Relaxed crystal structures

Cs4KAgAs2 (P63/mmc), relaxed in r2SCAN+rVV10:
{"group": "P6_3/mmc", "cell": {"a": 6.146, "c": 20.207}, "sites": [["Ag", "2c", "1/3", "2/3", 0.25], ["As", "4f", "1/3", "2/3", 0.1262], ["Cs", "4e", 0, 0, 0.1496], ["K", "2d", "1/3", "2/3", 0.75], ["Cs", "4f", "1/3", "2/3", 0.9488]]}

Cs2K3AgAs2 (P63/mmc), relaxed in r2SCAN+rVV10:
{"group": "P6_3/mmc", "cell": {"a": 5.794, "c": 20.662}, "sites": [["Ag", "2c", "1/3", "2/3", 0.25], ["As", "4f", "1/3", "2/3", 0.1294], ["K", "4e", 0, 0, 0.1529], ["K", "2d", "1/3", "2/3", 0.75], ["Cs", "4f", "1/3", "2/3", 0.9498]]}

Cs2K3AgAs2 (C2221), relaxed in r2SCAN+rVV10:
{"group": "C222_1", "cell": {"a": 5.895, "b": 10.029, "c": 20.289}, "sites": [["Cs", "8c", 0.1047, 0.1685, 0.4486], ["K", "4b", 0, 0.1706, 0.25], ["K", "8c", 0.0915, 0.5001, 0.3466], ["Ag", "4b", 0, 0.8299, 0.25], ["As", "8c", 0.1072, 0.1654, 0.6311]]}

Cs2K3AgAs2 (R-3m), relaxed in r2SCAN+rVV10:
{"group": "R-3m", "cell": {"a": 5.905, "c": 27.36}, "sites": [["Ag", "3a", 0, 0, 0], ["As", "6c", 0, 0, 0.0929], ["K", "6c", 0, 0, 0.2141], ["Cs", "6c", 0, 0, 0.3659], ["K", "3b", 0, 0, 0.5]]}

Cs2K3AgAs2 (R3m), relaxed in r2SCAN+rVV10:
{"group": "R3m", "cell": {"a": 5.854, "c": 27.73}, "sites": [["Ag", "3a", 0, 0, 0], ["As", "3a", 0, 0, 0.0915], ["As", "3a", 0, 0, 0.9096], ["K", "3a", 0, 0, 0.2148], ["K", "3a", 0, 0, 0.7814], ["Cs", "3a", 0, 0, 0.3611], ["K", "3a", 0, 0, 0.6277], ["Cs", "3a", 0, 0, 0.4969]]}
